Relaxed structures: P21/c MoO2(10-1) on Fm-3m Al(100)

4 cells of MoO2(10-1) on 14 of Al(100), with [101] along [011]; the film is strained by +1.2% and +1.0% in the plane and −1.5% along its normal. The learned potential PET-MAD placed the film on the substrate, for up to three pairs of terminations. DFT then relaxed up to 6 Å on each side of the interface, with the rest of the substrate held and the rest of the film rigid, and the same atoms of each slab alone.

The interface (84 Al, 40 Mo and 80 O atoms), relaxed in r2SCAN+rVV10:
204
Lattice="5.6254 0 0 0 19.6888 0 0 0 38.4" pbc="T T F"
Al 1.404 1.403 7.59
Al 4.217 1.403 7.59
Al 1.404 4.216 7.59
Al 4.217 4.216 7.59
Al 1.404 7.028 7.59
Al 4.217 7.028 7.59
Al 1.404 9.841 7.59
Al 4.217 9.841 7.59
Al 1.404 12.654 7.59
Al 4.217 12.654 7.59
Al 1.404 15.466 7.59
Al 4.217 15.466 7.59
Al 1.404 18.279 7.59
Al 4.217 18.279 7.59
Al 2.81 -0.002 9.619
Al 5.623 -0.002 9.619
Al 2.81 2.811 9.619
Al 5.623 2.811 9.619
Al 2.81 5.624 9.619
Al 5.623 5.624 9.619
Al 2.81 8.436 9.619
Al 5.623 8.436 9.619
Al 2.81 11.249 9.619
Al 5.623 11.249 9.619
Al 2.81 14.062 9.619
Al 5.623 14.062 9.619
Al 2.81 16.874 9.619
Al 5.623 16.874 9.619
Al 1.406 1.406 11.633
Al 4.219 1.406 11.633
Al 1.406 4.219 11.633
Al 4.219 4.219 11.633
Al 1.406 7.032 11.633
Al 4.219 7.032 11.633
Al 1.406 9.844 11.633
Al 4.219 9.844 11.633
Al 1.406 12.657 11.633
Al 4.219 12.657 11.633
Al 1.406 15.47 11.633
Al 4.219 15.47 11.633
Al 1.406 18.282 11.633
Al 4.219 18.282 11.633
Al 0.007 0.011 13.609
Al 2.792 0.012 13.596
Al 0.005 8.412 13.646
Al 0.004 11.257 13.553
Al 2.815 11.262 13.558
Al 0.004 14.097 13.649
Al 0.01 16.875 13.605
Al 2.812 16.868 13.605
Al 0.006 2.837 13.677
Al 2.796 2.847 13.677
Al 0.002 5.588 13.693
Al 2.812 5.608 13.69
Al 2.816 8.41 13.671
Al 2.818 14.097 13.678
Al 4.181 1.377 15.525
Al 4.237 18.258 15.535
Al 1.412 9.94 15.56
Al 4.226 9.933 15.558
Al 1.382 12.605 15.563
Al 4.265 12.596 15.569
Al 1.405 18.286 15.552
Al 1.375 1.468 15.721
Al 1.384 7.001 15.702
Al 4.262 6.961 15.724
Al 1.408 15.588 15.731
Al 4.234 15.57 15.718
Al 1.42 4.244 15.807
Al 4.22 4.182 15.77
Al 2.832 8.567 17.367
Al 2.835 13.82 17.365
Al 0.002 8.803 17.496
Al 0.002 14.018 17.491
Al 2.877 19.39 17.507
Al 5.608 19.347 17.61
Al 4.363 2.281 17.896
Al 2.889 5.941 18.036
Al 2.867 11.075 18.114
Al 2.878 16.209 18.274
Al 1.429 1.798 18.496
O 2.89 17.928 18.741
O 2.911 2.831 18.884
O 0.072 2.984 18.917
Al 0.021 6.081 18.907
O 2.853 7.62 18.923
O 2.852 12.727 18.851
O 0.021 12.898 18.948
O 0.03 18.025 18.948
O 0.024 7.846 19.037
Al 0.009 11.133 19.027
Al 0.029 16.236 19.09
Mo 1.605 14.202 19.748
Mo 1.663 4.295 19.836
Mo 4.063 9.139 19.838
Mo 1.621 9.172 19.752
Mo 4.078 14.171 19.834
Mo 1.626 19.203 19.838
Mo 4.067 4.251 19.988
Mo 4.076 19.109 20.044
O 0.073 5.421 20.718
O 0.057 10.337 20.688
O 0.056 15.306 20.721
O 5.616 0.428 20.883
O 2.801 10.337 20.913
O 2.813 5.4 20.996
O 2.796 15.267 20.977
O 2.823 0.542 21.052
O 1.423 2.949 21.235
O 1.433 7.92 21.249
O 1.425 12.835 21.183
O 1.428 17.714 21.196
O 4.215 12.702 21.311
O 4.199 17.593 21.283
O 4.22 2.852 21.404
O 4.209 7.77 21.366
Mo 0.15 1.862 22.272
Mo 0.165 6.817 22.283
Mo 0.164 11.743 22.26
Mo 2.657 11.743 22.314
Mo 0.169 16.655 22.286
Mo 2.659 1.929 22.427
Mo 2.659 6.853 22.388
Mo 2.644 16.656 22.356
O 4.258 10.743 23.235
O 4.24 0.937 23.304
O 4.255 5.835 23.26
O 4.255 15.68 23.259
O 1.352 0.814 23.449
O 1.354 5.718 23.427
O 1.353 10.63 23.396
O 1.345 15.56 23.43
O 0 3.267 23.603
O 0.004 8.173 23.613
O 0.007 13.102 23.593
O 0.002 18.043 23.584
O 2.736 13.204 23.723
O 2.738 18.137 23.719
O 2.736 3.39 23.751
O 2.732 8.288 23.752
Mo 4.338 4.39 24.615
Mo 4.338 9.312 24.615
Mo 4.338 14.234 24.615
Mo 4.338 19.156 24.615
Mo 1.192 4.306 24.782
Mo 1.192 9.228 24.782
Mo 1.192 14.15 24.782
Mo 1.192 19.072 24.782
O 2.793 0.378 25.683
O 2.793 5.3 25.683
O 2.793 10.222 25.683
O 2.793 15.145 25.683
O 5.535 0.466 25.852
O 5.535 5.388 25.852
O 5.535 10.311 25.852
O 5.535 15.233 25.852
O 4.19 2.959 25.974
O 4.19 7.882 25.974
O 4.19 12.804 25.974
O 4.19 17.726 25.974
O 1.282 2.838 26.131
O 1.282 7.76 26.131
O 1.282 12.683 26.131
O 1.282 17.605 26.131
Mo 2.881 1.849 26.998
Mo 2.881 6.771 26.998
Mo 2.881 11.693 26.998
Mo 2.881 16.615 26.998
Mo 5.373 1.899 27.125
Mo 5.373 6.822 27.125
Mo 5.373 11.744 27.125
Mo 5.373 16.666 27.125
O 1.37 0.909 28.109
O 1.37 5.831 28.109
O 1.37 10.753 28.109
O 1.37 15.676 28.109
O 4.07 0.829 28.241
O 4.07 5.751 28.241
O 4.07 10.673 28.241
O 4.07 15.595 28.241
O 2.728 3.241 28.437
O 2.728 8.163 28.437
O 2.728 13.086 28.437
O 2.728 18.008 28.437
O 5.494 3.283 28.611
O 5.494 8.205 28.611
O 5.494 13.127 28.611
O 5.494 18.049 28.611
Mo 1.372 4.424 29.344
Mo 1.372 9.346 29.344
Mo 1.372 14.268 29.344
Mo 1.372 19.191 29.344
Mo 3.977 4.367 29.499
Mo 3.977 9.289 29.499
Mo 3.977 14.212 29.499
Mo 3.977 19.134 29.499
O 5.529 0.016 30.482
O 5.529 4.938 30.482
O 5.529 9.86 30.482
O 5.529 14.782 30.482
O 2.607 4.391 30.806
O 2.607 9.313 30.806
O 2.607 14.236 30.806
O 2.607 19.158 30.806

The strained slab of P21/c MoO2(10-1) alone (40 Mo and 80 O atoms), relaxed in r2SCAN+rVV10:
120
Lattice="5.6254 0 0 0 19.6888 0 0 0 25.6" pbc="T T F"
O 2.99 4.501 6.713
O 2.991 9.424 6.713
O 2.99 14.346 6.713
O 2.99 19.268 6.713
O 0.049 3.58 7.134
O 0.049 8.502 7.135
O 0.049 13.425 7.134
O 0.049 18.347 7.134
Mo 1.585 4.347 7.934
Mo 1.585 9.269 7.934
Mo 1.585 14.191 7.934
Mo 1.585 19.113 7.934
Mo 4.217 4.272 8.165
Mo 4.217 9.194 8.165
Mo 4.217 14.117 8.165
Mo 4.217 19.039 8.165
O 0.079 0.493 8.865
O 0.079 5.416 8.865
O 0.079 10.338 8.865
O 0.079 15.26 8.865
O 2.842 0.521 9.084
O 2.842 5.443 9.084
O 2.842 10.365 9.084
O 2.842 15.287 9.084
O 1.503 3 9.294
O 1.503 7.922 9.294
O 1.503 12.844 9.294
O 1.503 17.766 9.294
O 4.198 2.859 9.407
O 4.198 7.782 9.407
O 4.198 12.704 9.407
O 4.198 17.626 9.407
Mo 0.196 1.897 10.366
Mo 0.196 6.82 10.366
Mo 0.195 11.742 10.366
Mo 0.196 16.664 10.366
Mo 2.664 1.928 10.491
Mo 2.664 6.851 10.491
Mo 2.664 11.773 10.491
Mo 2.664 16.695 10.491
O 4.275 0.939 11.357
O 4.275 5.861 11.357
O 4.275 10.783 11.357
O 4.275 15.706 11.357
O 1.366 0.822 11.535
O 1.366 5.744 11.535
O 1.366 10.666 11.535
O 1.366 15.588 11.535
O 0.023 3.291 11.677
O 0.023 8.213 11.677
O 0.023 13.135 11.677
O 0.023 18.057 11.677
O 2.756 3.393 11.843
O 2.756 8.315 11.843
O 2.756 13.237 11.843
O 2.756 18.159 11.843
Mo 4.357 4.403 12.717
Mo 4.357 9.325 12.717
Mo 4.357 14.247 12.717
Mo 4.357 19.169 12.717
Mo 1.212 4.319 12.884
Mo 1.212 9.241 12.884
Mo 1.212 14.163 12.884
Mo 1.212 19.085 12.884
O 2.813 0.391 13.785
O 2.813 5.313 13.785
O 2.813 10.235 13.785
O 2.813 15.157 13.785
O 5.555 0.479 13.954
O 5.555 5.401 13.954
O 5.555 10.324 13.954
O 5.555 15.246 13.954
O 4.21 2.973 14.076
O 4.21 7.895 14.076
O 4.21 12.817 14.076
O 4.21 17.739 14.076
O 1.301 2.851 14.233
O 1.301 7.773 14.233
O 1.301 12.696 14.233
O 1.301 17.618 14.233
Mo 2.901 1.862 15.101
Mo 2.901 6.784 15.101
Mo 2.901 11.706 15.101
Mo 2.901 16.628 15.101
Mo 5.393 1.912 15.227
Mo 5.393 6.835 15.227
Mo 5.393 11.757 15.227
Mo 5.393 16.679 15.227
O 1.39 0.922 16.211
O 1.39 5.844 16.211
O 1.39 10.766 16.211
O 1.39 15.689 16.211
O 4.09 0.842 16.343
O 4.09 5.764 16.343
O 4.09 10.686 16.343
O 4.09 15.608 16.343
O 2.748 3.254 16.539
O 2.748 8.176 16.539
O 2.748 13.099 16.539
O 2.748 18.021 16.539
O 5.514 3.295 16.713
O 5.514 8.218 16.713
O 5.514 13.14 16.713
O 5.514 18.062 16.713
Mo 1.392 4.437 17.446
Mo 1.392 9.359 17.446
Mo 1.392 14.281 17.446
Mo 1.392 19.204 17.446
Mo 3.996 4.38 17.601
Mo 3.996 9.302 17.601
Mo 3.996 14.225 17.601
Mo 3.996 19.147 17.601
O 5.549 0.029 18.584
O 5.549 4.951 18.584
O 5.549 9.873 18.584
O 5.549 14.795 18.584
O 2.627 4.404 18.908
O 2.627 9.326 18.908
O 2.627 14.249 18.908
O 2.627 19.171 18.908
